Relaxed point defects in Zr3N4 (Pnma)

Each is one defect in a periodic cell, named by the atoms that it adds and removes. Nearby atoms may have rearranged, and its site needn't be the most stable one. Unless it was free, the lattice is the bulk crystal's, which may come from another functional.

Zr in place of one N atom (N47Zr37, charge +7), loosely relaxed in r2SCAN:
84
Lattice="9.7969 0 0 0 9.8461 0 0 0 10.8171" pbc="T T T"
N 5.988 9.009 0.149
N 8.363 4.103 0.195
N 8.365 0.9 0.275
N 5.933 2.466 0.316
N 5.872 5.736 0.337
N 8.335 7.322 0.372
Zr 3.915 2.471 0.995
Zr 3.819 5.749 0.976
Zr 3.905 9.037 0.954
Zr 0.68 0.858 1.378
Zr 0.658 4.113 1.414
Zr 0.698 7.323 1.45
Zr 7.486 2.454 1.709
Zr 7.47 5.733 1.676
Zr 7.214 9.017 1.813
N 2.645 0.845 2.276
N 2.606 4.102 2.27
N 2.636 7.387 2.293
N 9.728 2.482 2.464
N 9.719 5.736 2.477
N 0.094 9.033 2.51
N 5.102 9.042 2.79
N 4.917 2.49 2.953
N 4.877 5.75 2.963
N 7.518 4.113 3.147
N 7.527 0.811 3.229
N 7.516 7.405 3.217
Zr 2.7 2.517 3.72
Zr 2.72 5.672 3.749
Zr 2.532 9.034 3.673
Zr 5.532 0.841 4.049
Zr 5.53 7.376 4.043
Zr 5.625 4.105 4.097
Zr 8.837 9.061 4.302
Zr 8.802 2.474 4.44
Zr 8.759 5.783 4.447
N 1.06 2.57 4.998
N 1.036 5.702 5.018
N 1.056 9.019 5.099
N 3.448 0.852 5.167
N 3.584 4.134 5.228
N 3.441 7.374 5.185
N 6.276 2.504 5.625
N 6.305 5.798 5.617
N 8.797 4.127 5.722
N 6.124 9.069 5.652
N 8.847 7.503 5.889
N 8.939 0.792 5.96
Zr 1.545 0.985 6.156
Zr 1.565 7.235 6.168
Zr 1.011 4.118 6.45
Zr 4.258 2.55 6.78
Zr 4.238 5.671 6.788
Zr 4.256 9.078 6.769
Zr 7.004 0.914 6.885
Zr 6.927 7.285 6.926
Zr 7.276 4.109 7.109
Zr 9.46 8.905 7.25
N 2.226 2.44 7.684
N 2.292 5.794 7.693
N 2.07 9.155 7.704
N 4.958 7.449 7.833
N 4.951 0.834 7.856
N 4.953 4.112 7.894
N 7.669 9.26 8.347
N 9.737 4.127 8.392
N 7.245 2.452 8.502
N 7.182 5.8 8.511
N 0.03 7.502 8.696
Zr 2.313 0.877 9.313
Zr 2.192 4.14 9.282
Zr 2.116 7.45 9.251
Zr 9.068 5.752 9.526
Zr 8.994 2.626 9.671
Zr 6.015 0.883 9.774
Zr 5.918 4.11 9.843
Zr 5.842 7.305 9.812
Zr 8.902 8.91 10.088
N 3.94 0.835 10.474
N 1.322 2.44 10.533
N 3.859 4.089 10.489
N 3.832 7.404 10.486
N 1.389 5.739 10.632
N 1.301 9.157 10.589

Zr in place of one N atom (N47Zr37, charge +2, atomic moments summing to 0.8 μB), loosely relaxed in r2SCAN:
84
Lattice="9.7969 0 0 0 9.8461 0 0 0 10.8171" pbc="T T T"
N 8.397 4.089 0.188
N 8.396 7.383 0.185
N 8.375 0.817 0.254
N 5.905 2.449 0.284
N 5.94 5.736 0.323
N 5.906 9.032 0.288
Zr 3.852 2.469 0.953
Zr 3.866 5.74 1.007
Zr 3.845 9.014 0.963
Zr 0.731 0.808 1.346
Zr 0.695 4.114 1.334
Zr 0.691 7.365 1.34
Zr 7.51 2.433 1.554
Zr 7.559 5.736 1.611
Zr 7.51 9.04 1.567
N 2.6 0.809 2.295
N 2.597 4.16 2.253
N 2.6 7.338 2.256
N 9.716 5.74 2.409
N 0.075 2.463 2.482
N 0.04 9.018 2.476
N 7.424 0.821 3.005
N 4.778 2.47 2.962
N 4.867 5.744 2.978
N 4.787 9.014 2.97
N 7.506 4.062 3.072
N 7.509 7.413 3.078
Zr 2.578 2.544 3.656
Zr 2.609 8.909 3.692
Zr 2.715 5.731 3.853
Zr 5.541 0.823 3.981
Zr 5.626 4.106 4.055
Zr 5.633 7.373 4.059
Zr 8.767 2.494 4.293
Zr 8.765 9.008 4.313
Zr 8.793 5.749 4.395
N 1.035 5.754 5.094
N 1.078 2.254 5.216
N 3.503 4.134 5.245
N 3.504 7.36 5.243
N 1.064 9.264 5.237
N 8.401 0.832 5.525
N 6.226 2.547 5.597
N 6.45 5.745 5.573
N 6.238 8.943 5.601
N 8.876 4.052 5.66
N 8.875 7.439 5.665
Zr 2.581 0.818 6.095
Zr 1.126 4.077 6.389
Zr 1.121 7.433 6.401
Zr 0.189 0.87 6.699
Zr 4.158 5.744 6.716
Zr 4.417 2.734 6.797
Zr 4.428 8.754 6.806
Zr 6.888 0.821 6.955
Zr 7.289 4.135 7.003
Zr 7.294 7.351 7.01
N 4.84 0.823 7.686
N 2.383 2.45 7.692
N 2.316 5.738 7.724
N 2.409 9.012 7.707
N 5.093 4.232 7.874
N 5.087 7.247 7.89
N 0.018 4.044 8.323
N 0.017 7.431 8.326
N 7.215 2.412 8.471
N 7.298 5.744 8.494
N 7.215 9.073 8.468
N 0.102 0.814 8.702
Zr 2.241 0.811 9.217
Zr 2.25 4.088 9.246
Zr 2.263 7.387 9.246
Zr 9.174 5.746 9.428
Zr 9.053 2.506 9.556
Zr 9.05 8.982 9.553
Zr 5.923 0.817 9.793
Zr 5.997 4.128 9.813
Zr 6.002 7.354 9.823
N 3.901 0.816 10.469
N 3.92 4.112 10.464
N 3.921 7.364 10.474
N 1.442 2.498 10.628
N 1.398 5.741 10.59
N 1.445 8.99 10.635

Zr in place of one N atom (N47Zr37, charge +4, atomic moments summing to 0.7 μB), loosely relaxed in r2SCAN:
84
Lattice="9.7969 0 0 0 9.8461 0 0 0 10.8171" pbc="T T T"
N 5.78 9.115 0.095
N 8.338 0.856 0.212
N 8.466 4.076 0.217
N 8.25 7.369 0.232
N 5.857 2.441 0.385
N 5.93 5.615 0.441
Zr 3.826 5.755 1.012
Zr 3.818 2.493 1.074
Zr 3.783 8.99 1.063
Zr 0.671 0.834 1.38
Zr 0.696 4.121 1.363
Zr 0.633 7.416 1.409
Zr 7.575 2.525 1.658
Zr 7.597 5.708 1.7
Zr 7.177 9.046 1.737
N 2.64 0.806 2.209
N 2.598 7.397 2.242
N 2.619 4.107 2.264
N 9.737 2.465 2.449
N 9.75 5.735 2.473
N 0.225 9.048 2.668
N 5.149 9.027 2.744
N 4.804 2.499 2.985
N 4.813 5.75 2.983
N 7.502 0.829 3.108
N 7.477 4.098 3.139
N 7.518 7.409 3.121
Zr 2.329 9.041 3.684
Zr 2.626 2.488 3.822
Zr 2.626 5.75 3.807
Zr 5.549 0.86 3.995
Zr 5.584 7.354 4.022
Zr 5.558 4.127 4.077
Zr 8.741 2.475 4.436
Zr 8.739 5.771 4.468
Zr 8.759 9.048 4.456
N 3.466 0.856 5.102
N 0.981 2.468 5.104
N 0.987 5.783 5.117
N 3.46 7.393 5.092
N 3.442 4.123 5.212
N 1.021 9.049 5.277
N 6.252 2.478 5.618
N 6.288 5.748 5.602
N 6.199 9.081 5.572
N 8.778 4.115 5.743
N 8.746 0.846 5.784
N 8.75 7.417 5.761
Zr 4.017 9.025 6.279
Zr 1.055 4.128 6.393
Zr 0.979 0.89 6.458
Zr 0.994 7.359 6.484
Zr 4.168 2.497 6.743
Zr 4.181 5.739 6.734
Zr 6.994 0.812 6.915
Zr 7.13 4.114 6.987
Zr 7.072 7.413 7.029
N 2.29 2.481 7.732
N 2.303 5.768 7.74
N 4.984 7.443 7.676
N 4.925 4.118 7.838
N 4.883 0.858 7.876
N 2.545 8.993 7.887
N 0.043 4.126 8.346
N 0.024 7.393 8.425
N 0.142 0.796 8.469
N 7.245 2.481 8.53
N 7.156 9.06 8.503
N 7.176 5.75 8.578
Zr 4.671 8.993 8.969
Zr 2.132 0.891 9.238
Zr 2.318 4.131 9.181
Zr 2.117 7.347 9.33
Zr 9.211 2.551 9.479
Zr 9.161 5.69 9.49
Zr 9.147 9.02 9.506
Zr 5.882 4.056 9.799
Zr 6.538 1.013 9.948
Zr 6.359 7.131 10.042
N 3.922 7.374 10.402
N 3.882 4.082 10.494
N 1.436 2.439 10.628
N 1.355 5.737 10.64
N 1.28 8.995 10.67

Zr in place of one N atom (N47Zr37, charge +6, atomic moments summing to 0.5 μB), loosely relaxed in r2SCAN:
84
Lattice="9.7969 0 0 0 9.8461 0 0 0 10.8171" pbc="T T T"
N 8.376 4.087 0.198
N 5.972 9.016 0.153
N 8.371 0.89 0.293
N 5.925 2.455 0.311
N 5.894 5.736 0.333
N 8.352 7.332 0.357
Zr 3.878 9.036 0.943
Zr 3.896 2.462 0.983
Zr 3.838 5.747 0.98
Zr 0.689 0.858 1.401
Zr 0.658 4.11 1.401
Zr 0.704 7.337 1.447
Zr 7.494 2.46 1.688
Zr 7.491 5.735 1.67
Zr 7.209 9.022 1.805
N 2.646 0.844 2.287
N 2.606 4.108 2.278
N 2.638 7.384 2.302
N 9.731 2.48 2.471
N 9.727 5.736 2.48
N 0.129 9.033 2.549
N 5.092 9.041 2.785
N 4.904 2.492 2.95
N 4.872 5.75 2.964
N 7.517 4.114 3.145
N 7.518 0.815 3.214
N 7.509 7.411 3.208
Zr 2.695 2.519 3.725
Zr 2.509 9.035 3.687
Zr 2.704 5.684 3.755
Zr 5.524 0.841 4.038
Zr 5.521 7.382 4.04
Zr 5.621 4.109 4.09
Zr 8.826 9.064 4.322
Zr 8.786 2.474 4.442
Zr 8.758 5.795 4.447
N 1.053 2.573 5.005
N 1.031 5.703 5.027
N 1.047 9.032 5.128
N 3.438 0.863 5.176
N 3.577 4.135 5.224
N 3.43 7.384 5.193
N 6.279 2.499 5.615
N 6.301 5.795 5.614
N 6.125 9.065 5.635
N 8.794 4.132 5.718
N 8.917 0.8 5.937
N 8.856 7.507 5.892
Zr 1.52 0.997 6.17
Zr 1.538 7.237 6.196
Zr 1.012 4.122 6.455
Zr 4.251 2.55 6.777
Zr 4.239 5.678 6.781
Zr 4.239 9.067 6.767
Zr 6.99 0.909 6.883
Zr 6.943 7.304 6.917
Zr 7.27 4.11 7.105
Zr 9.455 8.966 7.283
N 2.245 2.452 7.69
N 2.296 5.779 7.693
N 2.12 9.119 7.704
N 4.952 0.835 7.84
N 4.964 7.444 7.83
N 4.968 4.116 7.884
N 7.614 9.204 8.347
N 9.744 4.123 8.386
N 7.242 2.446 8.496
N 7.197 5.799 8.502
N 0.051 7.498 8.671
Zr 2.254 0.869 9.288
Zr 2.205 4.144 9.288
Zr 2.131 7.457 9.26
Zr 9.075 5.756 9.525
Zr 9.026 2.588 9.623
Zr 5.987 0.874 9.768
Zr 5.937 4.104 9.842
Zr 5.865 7.314 9.804
Zr 8.925 8.956 10.07
N 3.909 0.83 10.464
N 3.877 4.093 10.487
N 3.852 7.388 10.486
N 1.34 2.453 10.563
N 1.391 5.732 10.634
N 1.342 9.094 10.651
